Relaxed surfaces of Ac2NiN (Cmcm)

Miller indices refer to the conventional cell with roughly a = 4.0 Å, b = 23.3 Å, c = 4.0 Å. A slab's termination, or an adsorbate's site, needn't be the most stable one. Unless it was free, the lattice is the bulk crystal's, which may come from another functional.

A (010) slab (4 Ac, 2 N and 2 Ni atoms), relaxed in RPBE with the first 4 atoms held:
8
Lattice="4.0434 0 0 0 4.0456 0 0 0 24.7218" pbc="T T F"
Ni 2.022 1.011 10.42
Ac 0 3.034 11.473
Ac 2.022 1.011 14.248
N 0 3.034 14.223
Ac 0 1.011 7.978
Ni 2.022 3.034 8.982
N 2.022 1.011 16.647
Ac 0 3.034 16.785

A (010) slab (4 Ac, 2 N and 2 Ni atoms), relaxed in RPBE with the first 4 atoms held:
8
Lattice="4.0434 0 0 0 4.0456 0 0 0 24.7218" pbc="T T F"
Ac 0 1.011 6.728
Ni 2.022 3.034 7.732
Ni 2.022 1.011 9.17
Ac 0 3.034 10.223
Ac 2.022 1.011 13.008
N 0 3.034 13.111
N 2.022 1.011 15.407
Ac 0 3.034 15.582

A (010) slab (4 Ac, 2 N and 2 Ni atoms), relaxed in RPBE with the first 5 atoms held:
8
Lattice="4.0434 0 0 0 4.0456 0 0 0 24.7218" pbc="T T F"
Ac 0 3.034 6.686
N 2.022 1.011 6.825
Ac 2.022 1.011 9.224
N 0 3.034 9.249
Ac 0 3.034 11.999
Ni 2.022 1.011 13.136
Ni 2.022 3.034 14.525
Ac 0 1.011 15.531

A (010) slab with C added as an adsorbate (8 Ac, 1 C, 4 N and 4 Ni atoms), relaxed in RPBE with the first 10 atoms held:
17
Lattice="4.0434 4.0456 0 -4.0434 4.0456 0 0 0 24.7218" pbc="T T F"
Ac 0 3.034 6.686
Ac 0 7.08 6.686
N -2.022 5.057 6.825
N 2.022 5.057 6.825
N 0 3.034 9.249
Ac -2.022 5.057 9.224
Ac 2.022 5.057 9.224
N 0 7.08 9.249
Ac 0 3.034 11.999
Ac 0 7.08 11.999
Ni 2.022 5.011 13.095
Ni -2.022 5.102 13.091
Ni -2.022 3.034 14.32
Ni 2.022 3.033 14.501
Ac 0 1.012 15.735
Ac 0 5.057 15.735
C -2.022 3.035 16.103

A (010) slab with C added as an adsorbate (8 Ac, 1 C, 4 N and 4 Ni atoms), relaxed in RPBE with the first 8 atoms held:
17
Lattice="4.0434 4.0456 0 -4.0434 4.0456 0 0 0 24.7218" pbc="T T F"
Ac 0 1.011 6.728
Ac 0 5.057 6.728
Ni -2.022 3.034 7.732
Ni 2.022 3.034 7.732
Ni -2.022 5.057 9.17
Ni 2.022 5.057 9.17
Ac 0 3.034 10.223
Ac 0 7.08 10.223
N -0.001 3.055 12.935
Ac 2.022 5.042 12.885
N 0 7.099 12.934
Ac -2.022 5.065 12.991
N -2.022 4.705 15.421
N 2.022 5.044 15.371
Ac -0.082 3.115 15.634
Ac 0.081 7.161 15.634
C 2.021 5.186 16.645

A (010) slab (8 Ac, 4 N and 4 Ni atoms), relaxed in RPBE with the first 8 atoms held:
16
Lattice="4.0434 4.0456 0 -4.0434 4.0456 0 0 0 24.7218" pbc="T T F"
Ac 0 1.011 6.728
Ac 0 5.057 6.728
Ni -2.022 3.034 7.732
Ni 2.022 3.034 7.732
Ni -2.022 5.057 9.17
Ni 2.022 5.057 9.17
Ac 0 3.034 10.223
Ac 0 7.08 10.223
Ac -2.022 5.095 12.975
Ac 2.022 5.079 12.978
N 0.016 3.048 13.077
N -0.017 7.093 13.077
N -2.022 4.765 15.374
N 2.023 5.081 15.381
Ac -0.067 3.109 15.562
Ac 0.066 7.155 15.562
